Relaxed surfaces of Ag2HgSnTe4 (I-42m)

Miller indices refer to the conventional cell with roughly a = 6.6 Å, c = 13.0 Å. A slab's termination, or an adsorbate's site, needn't be the most stable one. Unless it was free, the lattice is the bulk crystal's, which may come from another functional.

A (001) slab with N added as an adsorbate (4 Ag, 2 Hg, 1 N, 2 Sn and 8 Te atoms, net moment 1 μB), relaxed in RPBE with the first 11 atoms held:
17
Lattice="6.6525 0 0 0 6.6525 0 0 0 27.6604" pbc="T T F"
Ag 0 3.326 7.206
Te 1.942 1.546 7.532
Te 4.71 5.107 7.532
Hg 0 0 9.176
Sn 3.326 3.326 9.302
Te 5.003 1.733 10.98
Te 1.649 4.919 10.98
Ag 3.326 0 12.454
Ag 0 3.326 12.707
Te 1.677 1.593 14.181
Te 4.976 5.06 14.181
Sn 6.599 0.085 15.917
Hg 3.394 3.28 15.894
N 1.007 6.074 17.62
Te 5.195 1.792 17.711
Ag 2.966 0.363 17.806
Te 1.813 4.284 18.096

A (001) slab with N added as an adsorbate (4 Ag, 2 Hg, 1 N, 2 Sn and 8 Te atoms, net moment 1 μB), relaxed in RPBE with the first 11 atoms held:
17
Lattice="6.6525 0 0 0 6.6525 0 0 0 27.6604" pbc="T T F"
Ag 0 3.326 7.206
Te 1.942 1.546 7.532
Te 4.71 5.107 7.532
Hg 0 0 9.176
Sn 3.326 3.326 9.302
Te 5.003 1.733 10.98
Te 1.649 4.919 10.98
Ag 3.326 0 12.454
Ag 0 3.326 12.707
Te 1.677 1.593 14.181
Te 4.976 5.06 14.181
Sn 0.013 0.01 15.904
Hg 3.429 3.283 15.87
Te 5.364 1.771 17.674
N 2.356 3.675 17.827
Ag 3.219 0.264 18.147
Te 1.144 5.194 18.211

A (001) slab with N added as an adsorbate (4 Ag, 2 Hg, 1 N, 2 Sn and 8 Te atoms), relaxed in RPBE with the first 11 atoms held:
17
Lattice="6.6525 0 0 0 6.6525 0 0 0 27.6604" pbc="T T F"
Ag 0 3.326 7.206
Te 1.942 1.546 7.532
Te 4.71 5.107 7.532
Hg 0 0 9.176
Sn 3.326 3.326 9.302
Te 5.003 1.733 10.98
Te 1.649 4.919 10.98
Ag 3.326 0 12.454
Ag 0 3.326 12.707
Te 1.677 1.593 14.181
Te 4.976 5.06 14.181
Hg 3.32 3.461 15.884
Sn 0.003 6.61 15.936
Te 5.188 1.786 17.731
Te 1.175 4.371 17.729
N 0.316 2.506 18.488
Ag 1.334 0.477 18.647

A (001) slab (4 Ag, 2 Hg, 2 Sn and 8 Te atoms), relaxed in RPBE with the first 11 atoms held:
16
Lattice="6.6525 0 0 0 6.6525 0 0 0 27.6604" pbc="T T F"
Ag 0 3.326 7.206
Te 1.942 1.546 7.532
Te 4.71 5.107 7.532
Hg 0 0 9.176
Sn 3.326 3.326 9.302
Te 5.003 1.733 10.98
Te 1.649 4.919 10.98
Ag 3.326 0 12.454
Ag 0 3.326 12.707
Te 1.677 1.593 14.181
Te 4.976 5.06 14.181
Sn 0.006 6.645 15.854
Hg 3.348 3.312 15.975
Te 5.27 1.768 17.628
Te 1.385 4.861 17.617
Ag 3.322 6.642 17.943

A (001) slab with C added as an adsorbate (4 Ag, 1 C, 2 Hg, 2 Sn and 8 Te atoms), relaxed in RPBE with the first 11 atoms held:
17
Lattice="6.6525 0 0 0 6.6525 0 0 0 27.6604" pbc="T T F"
Ag 0 3.326 7.206
Te 1.942 1.546 7.532
Te 4.71 5.107 7.532
Hg 0 0 9.176
Sn 3.326 3.326 9.302
Te 5.003 1.733 10.98
Te 1.649 4.919 10.98
Ag 3.326 0 12.454
Ag 0 3.326 12.707
Te 1.677 1.593 14.181
Te 4.976 5.06 14.181
Sn 6.474 0.265 15.894
Hg 3.31 3.926 16.015
C 1.897 3.534 17.57
Ag 1.964 1.347 17.834
Te 4.883 1.436 17.819
Te 0.898 5.171 18.255

A (001) slab with H added as an adsorbate (4 Ag, 1 H, 2 Hg, 2 Sn and 8 Te atoms, net moment 1 μB), relaxed in RPBE with the first 11 atoms held:
17
Lattice="6.6525 0 0 0 6.6525 0 0 0 27.6604" pbc="T T F"
Ag 0 3.326 7.206
Te 1.942 1.546 7.532
Te 4.71 5.107 7.532
Hg 0 0 9.176
Sn 3.326 3.326 9.302
Te 5.003 1.733 10.98
Te 1.649 4.919 10.98
Ag 3.326 0 12.454
Ag 0 3.326 12.707
Te 1.677 1.593 14.181
Te 4.976 5.06 14.181
Sn 0.003 6.648 15.848
Hg 3.328 3.328 15.977
Te 5.251 1.765 17.61
Te 1.404 4.882 17.612
Ag 3.316 0.007 18.331
H 3.424 0.079 20.015

A (001) slab with O added as an adsorbate (4 Ag, 2 Hg, 1 O, 2 Sn and 8 Te atoms), relaxed in RPBE with the first 11 atoms held:
17
Lattice="6.6525 0 0 0 6.6525 0 0 0 27.6604" pbc="T T F"
Ag 0 3.326 7.206
Te 1.942 1.546 7.532
Te 4.71 5.107 7.532
Hg 0 0 9.176
Sn 3.326 3.326 9.302
Te 5.003 1.733 10.98
Te 1.649 4.919 10.98
Ag 3.326 0 12.454
Ag 0 3.326 12.707
Te 1.677 1.593 14.181
Te 4.976 5.06 14.181
Sn 0.142 6.53 15.813
Hg 3.264 3.319 16.048
O 6.309 1.437 17.038
Te 1.272 4.784 17.693
Ag 3.076 0.043 18.13
Te 4.791 2.069 18.139

A (001) slab with O added as an adsorbate (4 Ag, 2 Hg, 1 O, 2 Sn and 8 Te atoms), relaxed in RPBE with the first 11 atoms held:
17
Lattice="6.6525 0 0 0 6.6525 0 0 0 27.6604" pbc="T T F"
Ag 0 3.326 7.206
Te 1.942 1.546 7.532
Te 4.71 5.107 7.532
Hg 0 0 9.176
Sn 3.326 3.326 9.302
Te 5.003 1.733 10.98
Te 1.649 4.919 10.98
Ag 3.326 0 12.454
Ag 0 3.326 12.707
Te 1.677 1.593 14.181
Te 4.976 5.06 14.181
Sn 6.633 0.025 15.84
Hg 3.374 3.275 15.997
Te 1.238 4.746 17.518
Te 5.43 2 17.733
Ag 2.956 6.369 18.569
O 4.533 1.012 19.105

A (001) slab with CO added as an adsorbate (4 Ag, 1 C, 2 Hg, 1 O, 2 Sn and 8 Te atoms), relaxed in RPBE with the first 11 atoms held:
18
Lattice="6.6525 0 0 0 6.6525 0 0 0 27.6604" pbc="T T F"
Ag 0 3.326 7.206
Te 1.942 1.546 7.532
Te 4.71 5.107 7.532
Hg 0 0 9.176
Sn 3.326 3.326 9.302
Te 5.003 1.733 10.98
Te 1.649 4.919 10.98
Ag 3.326 0 12.454
Ag 0 3.326 12.707
Te 1.677 1.593 14.181
Te 4.976 5.06 14.181
Sn 6.65 0.002 15.841
Hg 3.324 3.335 15.972
Te 5.238 1.757 17.599
Te 1.427 4.911 17.602
Ag 3.275 0.074 18.474
C 3.385 6.589 20.741
O 3.911 5.949 21.534

A (001) slab with Ag2Hg2Te4 beyond the crystal's formula (10 Ag, 6 Hg, 4 Sn and 20 Te atoms), relaxed in r2SCAN+rVV10:
40
Lattice="6.4325 0 0 0 12.8651 0 0 0 33.7239" pbc="T T F"
Hg 6.425 0.029 8.804
Te 1.876 1.894 8.81
Te 4.548 11.024 8.81
Ag 3.194 0.018 10.334
Ag 0.499 2.709 10.999
Ag 5.922 10.153 10.981
Te 1.693 5.035 11.846
Te 4.74 7.825 11.836
Te 4.763 1.555 12.125
Te 1.666 11.299 12.106
Hg 3.066 3.384 13.636
Sn 0 6.437 13.561
Hg 3.361 9.476 13.621
Sn 0 12.851 13.721
Te 1.59 1.621 15.344
Te 4.903 4.838 15.287
Te 1.511 8.059 15.288
Te 4.868 11.194 15.352
Ag 3.216 6.458 16.707
Ag 3.232 12.843 16.792
Ag 0.016 3.238 16.932
Ag 0 9.623 17.016
Te 4.806 1.595 18.38
Te 1.652 4.888 18.372
Te 4.727 8.022 18.436
Te 1.687 11.243 18.437
Sn 3.216 3.23 20.002
Hg 0.145 6.605 20.103
Hg 6.283 12.697 20.088
Sn 3.216 9.644 20.163
Te 1.547 1.662 21.598
Te 4.882 4.782 21.618
Te 1.524 8.256 21.888
Te 4.909 11.046 21.878
Ag 3.715 0.507 22.725
Ag 2.706 5.928 22.743
Ag 6.41 3.199 23.39
Te 5.092 1.323 24.914
Hg 3.208 3.187 24.92
Te 1.332 5.057 24.913

A (001) slab with Ag2Te4 beyond the crystal's formula (10 Ag, 4 Hg, 4 Sn and 20 Te atoms), relaxed in r2SCAN+rVV10:
38
Lattice="6.4325 0 0 0 12.8651 0 0 0 30.3892" pbc="T T F"
Te 5.557 11.987 7.113
Te 1.243 0.856 7.387
Ag 3.433 12.485 8.757
Ag 5.594 10.353 9.264
Ag 0.62 2.587 9.373
Te 1.801 4.866 10.209
Te 4.579 8.047 10.247
Te 4.657 1.63 10.338
Te 1.647 11.143 10.344
Hg 0.002 6.458 11.73
Hg 6.429 0.047 11.91
Sn 3.179 3.285 12.029
Sn 3.19 9.584 12.086
Te 4.854 4.861 13.593
Te 4.834 11.223 13.646
Te 1.574 1.668 13.656
Te 1.53 8.007 13.658
Ag 3.205 0.007 15.116
Ag 6.39 3.267 15.239
Ag 3.174 6.382 15.15
Ag 6.421 9.642 15.273
Te 4.747 1.642 16.731
Te 4.79 7.981 16.734
Te 1.617 11.291 16.743
Te 1.637 4.787 16.796
Sn 6.407 0.064 18.303
Sn 6.396 6.363 18.36
Hg 3.213 9.601 18.479
Hg 3.219 3.191 18.66
Te 4.864 11.371 20.045
Te 1.362 1.602 20.142
Te 1.441 8.018 20.051
Te 5.017 4.783 20.18
Ag 3.836 7.062 21.016
Ag 2.378 12.161 21.125
Ag 0.217 10.029 21.633
Te 4.46 8.792 23.002
Te 2.34 10.526 23.276
